Relaxed point defects in Co3NiSi8 (Pm-3m)

Each is one defect in a periodic cell, named by the atoms that it adds and removes. Nearby atoms may have rearranged, and its site needn't be the most stable one. Unless it was free, the lattice is the bulk crystal's, which may come from another functional.

Sb in place of one Co atom (Co23Ni8SbSi64), relaxed in r2SCAN:
96
Lattice="10.6473 0 0 0 10.6473 0 0 0 10.6473" pbc="T T T"
Si 1.535 1.156 1.155
Si 9.118 1.156 1.155
Si 1.535 4.171 1.155
Si 9.118 4.171 1.155
Si 4.027 1.341 1.34
Si 6.625 1.341 1.34
Si 4.027 3.986 1.34
Si 6.626 3.986 1.34
Si 1.35 6.704 1.339
Si 3.999 6.681 1.335
Si 6.653 6.681 1.335
Si 9.302 6.704 1.339
Si 1.351 9.27 1.339
Si 3.999 9.292 1.335
Si 6.653 9.292 1.335
Si 9.302 9.27 1.339
Sb 0.002 2.664 2.663
Co 5.326 2.663 2.663
Co 2.68 5.338 2.663
Co 7.972 5.338 2.663
Co 0.003 7.987 2.662
Co 5.326 7.987 2.663
Co 2.681 10.636 2.663
Co 7.972 10.636 2.663
Si 4.027 1.341 3.985
Si 6.625 1.341 3.985
Si 4.027 3.986 3.985
Si 6.626 3.986 3.985
Si 1.35 6.704 3.986
Si 3.999 6.681 3.991
Si 6.654 6.681 3.991
Si 9.302 6.704 3.987
Si 1.35 9.27 3.986
Si 3.999 9.292 3.991
Si 6.654 9.292 3.991
Si 9.302 9.27 3.986
Si 1.535 1.156 4.17
Si 9.118 1.156 4.17
Si 1.534 4.171 4.171
Si 9.118 4.171 4.171
Co 2.681 2.663 5.338
Co 7.972 2.663 5.338
Ni 0.002 5.342 5.341
Ni 5.326 5.329 5.329
Co 2.669 7.987 5.328
Co 7.984 7.987 5.328
Ni 0.002 10.633 5.341
Ni 5.326 10.645 5.329
Si 1.351 1.339 6.703
Si 3.999 1.336 6.681
Si 6.653 1.336 6.681
Si 9.302 1.339 6.704
Si 1.35 3.987 6.703
Si 3.999 3.991 6.681
Si 6.654 3.991 6.681
Si 9.302 3.987 6.704
Si 1.356 6.679 6.679
Si 3.99 6.671 6.671
Si 6.662 6.671 6.671
Si 9.297 6.679 6.679
Si 1.356 9.295 6.679
Si 3.991 9.302 6.671
Si 6.661 9.302 6.671
Si 9.296 9.295 6.679
Co 0.003 2.663 7.986
Co 5.326 2.664 7.986
Co 2.669 5.329 7.986
Co 7.984 5.329 7.986
Co 0.003 7.988 7.987
Co 5.326 7.986 7.986
Co 2.67 10.645 7.986
Co 7.983 10.645 7.986
Si 1.351 1.339 9.269
Si 3.999 1.336 9.292
Si 6.653 1.336 9.292
Si 9.302 1.339 9.269
Si 1.35 3.987 9.269
Si 3.999 3.991 9.292
Si 6.654 3.991 9.292
Si 9.302 3.987 9.269
Si 1.356 6.679 9.294
Si 3.991 6.671 9.302
Si 6.662 6.671 9.302
Si 9.296 6.679 9.294
Si 1.356 9.295 9.294
Si 3.991 9.302 9.302
Si 6.661 9.302 9.302
Si 9.296 9.295 9.294
Co 2.681 2.663 10.635
Co 7.972 2.663 10.635
Ni 0.002 5.341 10.632
Ni 5.326 5.329 10.644
Co 2.669 7.987 10.645
Co 7.983 7.987 10.644
Ni 0.003 10.633 10.632
Ni 5.326 10.645 10.644

Sb in place of one Ni atom (Co24Ni7SbSi64), relaxed in r2SCAN:
96
Lattice="10.6473 0 0 0 10.6473 0 0 0 10.6473" pbc="T T T"
Sb 0.003 0.002 0.001
Ni 5.326 0.001 0.001
Co 2.682 2.681 0.001
Co 7.97 2.681 0.001
Ni 0.003 5.325 0.001
Ni 5.326 5.325 0.001
Co 2.683 7.969 0.001
Co 7.97 7.969 0.001
Si 4.021 1.346 1.346
Si 6.632 1.347 1.346
Si 1.348 4.02 1.346
Si 9.305 4.02 1.346
Si 1.348 6.63 1.346
Si 9.305 6.63 1.346
Si 4.021 9.304 1.346
Si 6.631 9.304 1.346
Si 3.999 3.998 1.352
Si 6.653 3.998 1.352
Si 3.999 6.652 1.352
Si 6.653 6.652 1.352
Si 1.515 1.514 1.514
Si 9.137 1.515 1.514
Si 1.516 9.136 1.513
Si 9.137 9.136 1.513
Co 2.682 0.001 2.681
Co 7.97 0.002 2.681
Co 0.002 2.682 2.681
Co 5.326 2.669 2.668
Co 2.67 5.325 2.668
Co 7.982 5.325 2.668
Co 0.003 7.969 2.68
Co 5.326 7.981 2.669
Si 1.348 1.347 4.019
Si 9.305 1.347 4.019
Si 3.999 1.352 3.998
Si 6.653 1.352 3.997
Si 1.353 3.998 3.998
Si 3.989 3.988 3.987
Si 6.664 3.987 3.987
Si 9.299 3.998 3.998
Si 1.353 6.652 3.997
Si 3.989 6.662 3.987
Si 6.664 6.663 3.987
Si 9.299 6.652 3.997
Si 1.348 9.304 4.019
Si 3.999 9.298 3.998
Si 6.654 9.298 3.997
Si 9.305 9.304 4.019
Ni 0.003 0.001 5.325
Ni 5.326 0.001 5.325
Co 2.67 2.669 5.324
Co 7.982 2.669 5.325
Ni 0.003 5.325 5.325
Ni 5.326 5.325 5.324
Co 2.67 7.981 5.324
Co 7.983 7.981 5.325
Si 1.348 1.347 6.63
Si 9.305 1.347 6.63
Si 1.348 9.304 6.63
Si 9.305 9.304 6.63
Si 3.999 1.353 6.652
Si 6.653 1.352 6.652
Si 1.353 3.998 6.652
Si 3.989 3.988 6.662
Si 6.664 3.988 6.662
Si 9.299 3.998 6.652
Si 1.353 6.652 6.652
Si 3.989 6.662 6.662
Si 6.664 6.663 6.662
Si 9.299 6.652 6.652
Si 3.999 9.297 6.651
Si 6.653 9.298 6.652
Co 2.683 0.001 7.968
Co 7.97 0.002 7.969
Co 0.002 2.681 7.968
Co 5.326 2.669 7.981
Co 2.67 5.325 7.981
Co 7.983 5.325 7.981
Co 0.003 7.97 7.969
Co 5.326 7.981 7.98
Si 1.516 1.514 9.135
Si 9.137 1.514 9.136
Si 1.516 9.136 9.136
Si 9.137 9.136 9.136
Si 4.021 1.347 9.303
Si 6.631 1.347 9.303
Si 1.348 4.02 9.303
Si 3.999 3.998 9.297
Si 6.653 3.998 9.297
Si 9.305 4.02 9.303
Si 1.348 6.63 9.303
Si 9.305 6.631 9.303
Si 3.999 6.652 9.297
Si 6.653 6.652 9.297
Si 4.021 9.304 9.303
Si 6.631 9.303 9.303

Sb in place of one Si atom (Co24Ni8SbSi63), relaxed in r2SCAN:
96
Lattice="10.6473 0 0 0 10.6473 0 0 0 10.6473" pbc="T T T"
Sb 1.329 1.327 1.327
Si 4.078 1.344 1.343
Si 6.664 1.345 1.344
Si 9.216 1.348 1.347
Si 4.001 4 1.348
Si 6.667 3.992 1.344
Si 9.292 4 1.342
Si 1.345 4.077 1.343
Si 1.346 6.662 1.344
Si 3.993 6.666 1.344
Si 6.667 6.666 1.343
Si 9.3 6.667 1.344
Si 1.349 9.215 1.348
Si 4.002 9.291 1.342
Si 6.668 9.298 1.344
Si 9.29 9.289 1.347
Co 5.334 2.674 2.674
Co 10.598 2.719 2.718
Co 2.675 5.332 2.674
Co 7.981 5.333 2.666
Co 5.334 7.979 2.666
Co 10.643 7.981 2.672
Co 2.72 10.597 2.719
Co 7.981 10.642 2.671
Si 4.001 1.349 3.999
Si 6.667 1.344 3.992
Si 9.293 1.343 4
Si 1.35 3.999 3.999
Si 3.99 3.989 3.989
Si 6.669 3.99 3.989
Si 9.282 4.008 4.008
Si 1.345 6.666 3.992
Si 3.991 6.668 3.989
Si 6.668 6.667 3.989
Si 9.302 6.666 3.989
Si 1.344 9.291 4
Si 4.01 9.28 4.008
Si 6.667 9.301 3.989
Si 9.303 9.302 3.989
Si 1.345 1.344 4.076
Co 2.675 2.674 5.332
Co 7.981 2.666 5.332
Ni 0 5.332 5.332
Ni 5.33 5.329 5.328
Co 2.667 7.979 5.332
Co 7.985 7.984 5.327
Ni 5.333 10.646 5.332
Ni 10.641 10.639 5.334
Si 1.346 1.345 6.662
Si 3.993 1.344 6.665
Si 6.667 1.344 6.666
Si 9.3 1.344 6.667
Si 1.345 3.992 6.665
Si 3.991 3.99 6.667
Si 6.668 3.989 6.666
Si 9.302 3.989 6.665
Si 1.345 6.666 6.666
Si 3.99 6.667 6.666
Si 6.668 6.667 6.667
Si 9.302 6.666 6.665
Si 1.346 9.298 6.666
Si 3.99 9.301 6.665
Si 6.667 9.301 6.666
Si 9.302 9.301 6.665
Co 5.334 2.666 7.978
Co 10.643 2.672 7.98
Co 2.667 5.333 7.978
Co 7.985 5.328 7.983
Co 0 7.978 7.978
Co 5.329 7.984 7.984
Co 2.673 10.642 7.98
Co 7.98 10.646 7.978
Si 1.349 1.348 9.214
Si 4.002 1.343 9.291
Si 6.668 1.344 9.298
Si 9.29 1.347 9.289
Si 1.344 4.001 9.291
Si 4.01 4.009 9.279
Si 6.667 3.989 9.301
Si 9.303 3.99 9.302
Si 1.346 6.667 9.298
Si 3.99 6.666 9.301
Si 6.667 6.666 9.301
Si 9.302 6.665 9.301
Si 1.348 9.289 9.289
Si 3.99 9.302 9.302
Si 6.667 9.301 9.301
Si 9.278 9.277 9.276
Co 2.721 2.719 10.596
Co 7.981 2.672 10.641
Ni 5.333 5.332 10.646
Ni 10.641 5.334 10.639
Co 2.673 7.98 10.641
Co 7.98 7.979 10.646
Ni 5.335 10.639 10.639
Ni 10.583 10.582 10.582
